Relaxed surfaces of AlOTi3 (Pm-3m)

Miller indices refer to the conventional cell with roughly a = 4.1 Å. A slab's termination, or an adsorbate's site, needn't be the most stable one. Unless it was free, the lattice is the bulk crystal's, which may come from another functional.

A (100) slab (3 Al, 3 O and 9 Ti atoms), relaxed in RPBE with the first 8 atoms held:
15
Lattice="4.1556 0 0 0 4.1556 0 0 0 25.0891" pbc="T T F"
O 2.078 2.078 5.942
Ti 2.078 0 6.389
Ti 0 2.078 6.389
Al 0 0 8.198
Ti 2.078 2.078 8.186
Ti 2.078 0 10.256
Ti 0 2.078 10.256
O 2.078 2.078 10.256
Al 0 0 12.319
Ti 2.078 2.078 12.333
Ti 2.078 0 14.3
Ti 0 2.078 14.3
O 2.078 2.078 14.439
Al 0 0 16.415
Ti 2.078 2.078 16.436

A (100) slab with H added as an adsorbate (12 Al, 1 H, 12 O and 36 Ti atoms), relaxed in RPBE with the first 28 atoms held:
61
Lattice="8.3113 0 0 0 8.3113 0 0 0 25.0891" pbc="T T F"
Ti 2.078 2.078 6.149
Ti 6.233 2.078 6.149
Ti 2.078 6.233 6.149
Ti 6.233 6.233 6.149
Al 0 0 6.168
Al 4.156 0 6.168
Al 0 4.156 6.168
Al 4.156 4.156 6.168
O 2.078 2.078 8.147
O 6.233 2.078 8.147
O 2.078 6.233 8.147
O 6.233 6.233 8.147
Ti 2.078 0 8.282
Ti 6.233 0 8.282
Ti 0 2.078 8.282
Ti 4.156 2.078 8.282
Ti 2.078 4.156 8.282
Ti 6.233 4.156 8.282
Ti 0 6.233 8.282
Ti 4.156 6.233 8.282
Al 0 0 10.256
Al 4.156 0 10.256
Ti 2.078 2.078 10.256
Ti 6.233 2.078 10.256
Al 0 4.156 10.256
Al 4.156 4.156 10.256
Ti 2.078 6.233 10.256
Ti 6.233 6.233 10.256
Ti 0 2.083 12.298
O 2.081 2.074 12.328
O 6.23 2.074 12.328
Ti 2.073 4.156 12.298
Ti 6.239 4.156 12.298
Ti 0 6.228 12.298
O 2.081 6.237 12.328
O 6.23 6.237 12.328
Ti 2.069 0 12.373
Ti 6.242 0 12.373
Ti 4.156 2.086 12.373
Ti 4.156 6.225 12.373
Al 0 4.156 14.306
Al 0 0 14.38
Al 4.156 0 14.376
Ti 2.043 2.112 14.399
Ti 6.268 2.112 14.399
Al 4.156 4.156 14.38
Ti 2.043 6.199 14.399
Ti 6.268 6.199 14.399
Ti 2.069 0 16.158
Ti 6.242 0 16.158
Ti 0 2.096 16.211
Ti 4.156 2.087 16.158
Ti 2.059 4.156 16.211
Ti 6.252 4.156 16.211
Ti 0 6.215 16.211
Ti 4.156 6.225 16.158
O 2.098 2.058 16.634
O 6.213 2.058 16.634
O 2.098 6.254 16.634
O 6.213 6.254 16.634
H 0 4.156 16.955

A (100) slab with H added as an adsorbate (12 Al, 1 H, 12 O and 36 Ti atoms), relaxed in RPBE with the first 32 atoms held:
61
Lattice="8.3113 0 0 0 8.3113 0 0 0 25.0891" pbc="T T F"
O 2.078 2.078 5.942
O 6.233 2.078 5.942
O 2.078 6.233 5.942
O 6.233 6.233 5.942
Ti 2.078 0 6.389
Ti 6.233 0 6.389
Ti 0 2.078 6.389
Ti 4.156 2.078 6.389
Ti 2.078 4.156 6.389
Ti 6.233 4.156 6.389
Ti 0 6.233 6.389
Ti 4.156 6.233 6.389
Al 0 0 8.198
Al 4.156 0 8.198
Ti 2.078 2.078 8.186
Ti 6.233 2.078 8.186
Al 0 4.156 8.198
Al 4.156 4.156 8.198
Ti 2.078 6.233 8.186
Ti 6.233 6.233 8.186
Ti 2.078 0 10.256
Ti 6.233 0 10.256
Ti 0 2.078 10.256
O 2.078 2.078 10.256
Ti 4.156 2.078 10.256
O 6.233 2.078 10.256
Ti 2.078 4.156 10.256
Ti 6.233 4.156 10.256
Ti 0 6.233 10.256
O 2.078 6.233 10.256
Ti 4.156 6.233 10.256
O 6.233 6.233 10.256
Al 4.156 0 12.32
Ti 2.072 2.072 12.344
Ti 6.245 2.055 12.329
Al 4.149 4.149 12.316
Al 0 4.156 12.32
Ti 2.055 6.245 12.329
Ti 6.247 6.247 12.336
Al 8.306 8.306 12.329
Ti 2.054 0.003 14.31
Ti 6.229 0 14.34
Ti 0.003 2.054 14.31
Ti 4.149 2.075 14.287
Ti 2.075 4.149 14.287
Ti 6.215 4.157 14.286
Ti 0 6.229 14.34
Ti 4.157 6.215 14.286
O 6.237 2.083 14.42
O 2.083 6.237 14.42
O 6.234 6.234 14.435
O 2.086 2.086 14.481
Al 0.003 0.003 16.329
Ti 6.14 2.171 16.4
Al 4.119 4.119 16.399
Al 8.294 4.138 16.405
Ti 2.171 6.14 16.4
Ti 6.109 6.109 16.432
Al 4.138 8.294 16.405
Ti 1.926 1.926 16.476
H 0.821 0.821 17.668

A (100) slab with H added as an adsorbate (12 Al, 1 H, 12 O and 36 Ti atoms), relaxed in RPBE with the first 32 atoms held:
61
Lattice="8.3113 0 0 0 8.3113 0 0 0 25.0891" pbc="T T F"
O 2.078 2.078 5.942
O 6.233 2.078 5.942
O 2.078 6.233 5.942
O 6.233 6.233 5.942
Ti 2.078 0 6.389
Ti 6.233 0 6.389
Ti 0 2.078 6.389
Ti 4.156 2.078 6.389
Ti 2.078 4.156 6.389
Ti 6.233 4.156 6.389
Ti 0 6.233 6.389
Ti 4.156 6.233 6.389
Al 0 0 8.198
Al 4.156 0 8.198
Ti 2.078 2.078 8.186
Ti 6.233 2.078 8.186
Al 0 4.156 8.198
Al 4.156 4.156 8.198
Ti 2.078 6.233 8.186
Ti 6.233 6.233 8.186
Ti 2.078 0 10.256
Ti 6.233 0 10.256
Ti 0 2.078 10.256
O 2.078 2.078 10.256
Ti 4.156 2.078 10.256
O 6.233 2.078 10.256
Ti 2.078 4.156 10.256
Ti 6.233 4.156 10.256
Ti 0 6.233 10.256
O 2.078 6.233 10.256
Ti 4.156 6.233 10.256
O 6.233 6.233 10.256
Al 0.016 0 12.332
Al 4.14 0 12.332
Ti 6.233 2.028 12.317
Al 0.005 4.156 12.305
Al 4.151 4.156 12.305
Ti 6.233 6.284 12.317
Ti 2.078 2.022 12.355
Ti 2.078 6.29 12.355
Ti 6.233 4.156 14.19
Ti 6.233 0 14.329
Ti 0.014 2.076 14.308
Ti 4.142 2.076 14.308
Ti 2.078 4.156 14.255
Ti 0.014 6.235 14.308
Ti 4.142 6.235 14.308
Ti 2.078 0 14.383
O 6.233 2.078 14.398
O 6.233 6.233 14.398
O 2.078 2.09 14.506
O 2.078 6.221 14.506
Al 4.284 4.156 16.309
Al 8.183 4.156 16.309
Al 0.002 0 16.412
Al 4.153 0 16.412
Ti 6.233 1.98 16.391
Ti 6.233 6.331 16.391
Ti 2.078 2.5 16.492
Ti 2.078 5.811 16.492
H 2.078 4.156 17.518
